Relaxed surfaces of CdMg4Se5 (I-4)

Miller indices refer to the conventional cell with roughly a = 9.4 Å, c = 6.0 Å. A slab's termination, or an adsorbate's site, needn't be the most stable one. Unless it was free, the lattice is the bulk crystal's, which may come from another functional.

A (132) slab (5 Cd, 20 Mg and 25 Se atoms), relaxed in r2SCAN+rVV10 with the first 10 atoms held:
50
Lattice="7.3002 0 0 -2.4323 17.2071 0 0 0 22.9229" pbc="T T F"
Se 1.187 4.319 11.405
Se 6.056 0.888 11.518
Mg 6.075 3.45 11.455
Mg 1.209 6.883 11.475
Se 3.645 7.676 11.46
Cd 3.651 10.324 11.463
Se -1.152 11.207 11.469
Mg -1.203 13.771 11.458
Se 1.218 14.626 11.463
Mg 1.223 17.194 11.465
Se 6.126 0.829 7.025
Se 1.303 4.168 7.109
Se 3.803 7.697 7.116
Se -1.143 11.133 7.132
Se 1.29 14.579 7.145
Mg 1.509 17.004 7.641
Mg 6.359 3.23 7.655
Cd 1.549 6.644 7.729
Mg 3.948 10.126 7.662
Mg -0.921 13.555 7.65
Cd 7.243 0.038 9.268
Mg 2.42 3.447 9.284
Mg 4.851 6.888 9.289
Mg -0.032 10.351 9.278
Se 2.384 11.218 9.311
Mg 2.401 13.791 9.294
Se 2.467 0.883 9.377
Se 4.848 4.312 9.364
Se -0.05 7.79 9.436
Se 4.844 14.587 9.367
Se 4.821 14.664 13.492
Se 2.411 0.823 13.555
Se 4.901 4.335 13.558
Mg 4.854 6.902 13.634
Se -0.012 7.745 13.562
Mg -0.027 10.317 13.64
Se 2.379 11.229 13.612
Mg 2.409 13.801 13.631
Mg 7.275 0.022 13.652
Cd 2.381 3.482 13.659
Cd -0.878 13.528 15.205
Mg 6.382 3.237 15.282
Mg 1.508 6.679 15.274
Mg 3.922 10.111 15.26
Mg 1.522 17.016 15.272
Se 6.168 0.816 15.799
Se 3.725 7.685 15.772
Se -1.138 11.05 15.812
Se 1.372 14.588 15.821
Se 1.264 4.277 15.899

A (210) slab (5 Cd, 20 Mg and 25 Se atoms), relaxed in r2SCAN+rVV10:
50
Lattice="5.9613 0 0 0 21.0734 0 0 0 22.913" pbc="T T F"
Se 4.436 21.066 7.021
Se 4.55 4.161 7.101
Se 4.533 8.487 7.087
Se 4.474 12.649 7.134
Se 4.49 16.859 7.138
Mg 3.253 2.101 7.627
Mg 3.26 18.958 7.639
Cd 3.31 6.321 7.713
Mg 3.251 10.547 7.654
Mg 3.267 14.757 7.664
Cd 5.797 0.002 9.267
Mg 5.846 4.201 9.292
Mg 5.856 8.448 9.265
Mg 5.852 12.63 9.268
Se 1.35 14.746 9.308
Mg 5.857 16.865 9.28
Se 1.42 2.141 9.354
Se 1.331 6.323 9.41
Se 1.389 10.539 9.357
Se 1.418 18.935 9.363
Se 4.353 8.421 11.389
Mg 2.879 10.534 11.446
Se 4.353 0.008 11.524
Mg 2.878 2.121 11.46
Se 4.393 4.215 11.457
Mg 2.878 6.309 11.453
Se 4.447 12.585 11.453
Cd 2.902 14.751 11.457
Se 4.447 16.918 11.46
Mg 2.879 18.968 11.467
Se 1.331 2.106 13.503
Mg 5.846 4.228 13.621
Se 1.42 6.288 13.559
Cd 5.797 8.428 13.646
Se 1.418 10.568 13.55
Mg 5.857 12.637 13.633
Se 1.35 14.756 13.605
Mg 5.852 16.872 13.645
Se 1.389 18.964 13.556
Mg 5.856 21.054 13.648
Cd 3.31 2.108 15.2
Mg 3.267 14.746 15.249
Mg 3.253 6.328 15.286
Mg 3.26 10.545 15.274
Mg 3.251 18.955 15.259
Se 4.55 4.268 15.812
Se 4.49 12.644 15.775
Se 4.474 16.854 15.779
Se 4.533 21.016 15.826
Se 4.436 8.437 15.892

A (310) slab (8 Cd, 32 Mg and 40 Se atoms), relaxed in r2SCAN+rVV10 with the first 30 atoms held:
80
Lattice="11.9225 0 0 2.9806 14.9011 0 0 0 26.3009" pbc="T T F"
Se 4.428 0.309 11.116
Se 10.389 0.309 11.116
Mg 5.957 13.112 11.377
Mg 11.918 13.112 11.377
Se 7.495 11.078 11.651
Se 13.456 11.078 11.651
Cd 5.961 8.941 11.96
Cd 11.923 8.941 11.96
Se 1.534 6.804 12.268
Se 7.495 6.804 12.268
Mg 5.957 4.77 12.542
Mg 11.918 4.77 12.542
Se 1.447 2.672 12.803
Se 7.408 2.672 12.803
Mg 5.966 0.583 13.15
Mg 11.927 0.583 13.15
Se 4.471 13.411 13.45
Se 10.432 13.411 13.45
Mg 2.985 11.338 13.749
Mg 8.947 11.338 13.749
Se 4.428 9.249 14.097
Se 10.389 9.249 14.097
Mg 2.976 7.151 14.357
Mg 8.937 7.151 14.357
Se 4.514 5.117 14.631
Se 10.475 5.117 14.631
Cd 2.981 2.98 14.94
Cd 8.942 2.98 14.94
Se 4.514 0.843 15.248
Se 10.475 0.843 15.248
Se 8.084 10.435 7.248
Se 13.068 10.436 7.551
Se 1.824 6.07 7.996
Se 7.626 6.317 7.97
Mg 10.565 10.643 8.14
Mg 6.662 8.598 8.219
Mg 12.495 8.154 8.323
Se 1.694 2.059 8.541
Se 7.712 2.301 8.466
Mg 12.36 4.193 8.826
Mg 6.343 4.378 8.78
Mg 7.847 11.837 9.249
Se 4.78 12.657 9.169
Cd 6.355 0.404 9.367
Mg 2.903 10.811 9.42
Se 10.247 12.888 9.385
Cd 3.494 14.89 9.468
Se 4.524 8.723 9.706
Se 10.467 8.595 9.807
Mg 3.094 6.587 10.141
Mg 8.961 6.568 10.109
Se 4.495 4.456 10.494
Se 10.461 4.486 10.467
Mg 2.967 2.394 10.713
Mg 8.958 2.43 10.709
Mg 5.936 13.717 15.58
Mg 11.925 13.694 15.576
Se 7.41 11.618 15.772
Se 13.393 11.606 15.757
Mg 5.974 9.512 16.202
Mg 12.048 9.462 16.163
Se 7.544 7.518 16.449
Se 1.578 7.333 16.538
Mg 0.469 1.192 16.922
Mg 11.841 5.272 16.887
Mg 6.327 0.893 16.99
Se 7.172 3.213 16.978
Mg 4.779 4.315 17.033
Se 1.718 3.373 17.219
Cd 9.422 11.778 17.405
Cd 3.428 11.842 17.461
Se 4.662 14.086 17.744
Se 10.713 13.974 17.799
Mg 9.537 7.893 17.993
Mg 7.542 5.48 18.124
Mg 3.644 7.571 18.095
Se 4.691 9.821 18.373
Se 10.863 9.915 18.379
Se 10.056 5.593 18.738
Se 5.069 5.721 19.028

A (121) slab (3 Cd, 12 Mg and 15 Se atoms), relaxed in r2SCAN+rVV10 with the first 10 atoms held:
30
Lattice="7.3002 0 0 -3.6493 10.5374 0 0 0 24.1776" pbc="T T F"
Se 2.428 10.049 10.631
Mg -0.008 9.275 10.804
Se -0.03 6.749 11.249
Mg 4.858 5.907 11.471
Se 4.839 3.409 12.046
Mg 2.438 2.516 12.174
Se 2.433 0 12.686
Mg 3.663 9.698 12.852
Se 3.714 7.188 13.376
Cd 1.217 6.322 13.546
Se 0.106 5.935 7.037
Se 4.864 2.485 7.678
Mg 5.31 4.973 7.707
Mg 2.665 1.677 8.494
Se -1.107 9.732 8.557
Mg 3.994 8.772 9.083
Mg 1.156 5.571 9.182
Se 3.663 6.288 9.253
Cd 6.056 2.111 9.935
Se 1.223 3.073 10.04
Mg 6.087 3.083 14.187
Se 1.292 3.666 14.2
Se 5.895 0.501 14.54
Mg -0.093 9.927 14.966
Mg -2.013 6.448 15.215
Se 0.163 7.539 15.66
Mg 3.017 3.113 15.949
Cd 0.524 0.787 16.035
Se 5.19 4.194 16.295
Se 2.75 0.832 17.035
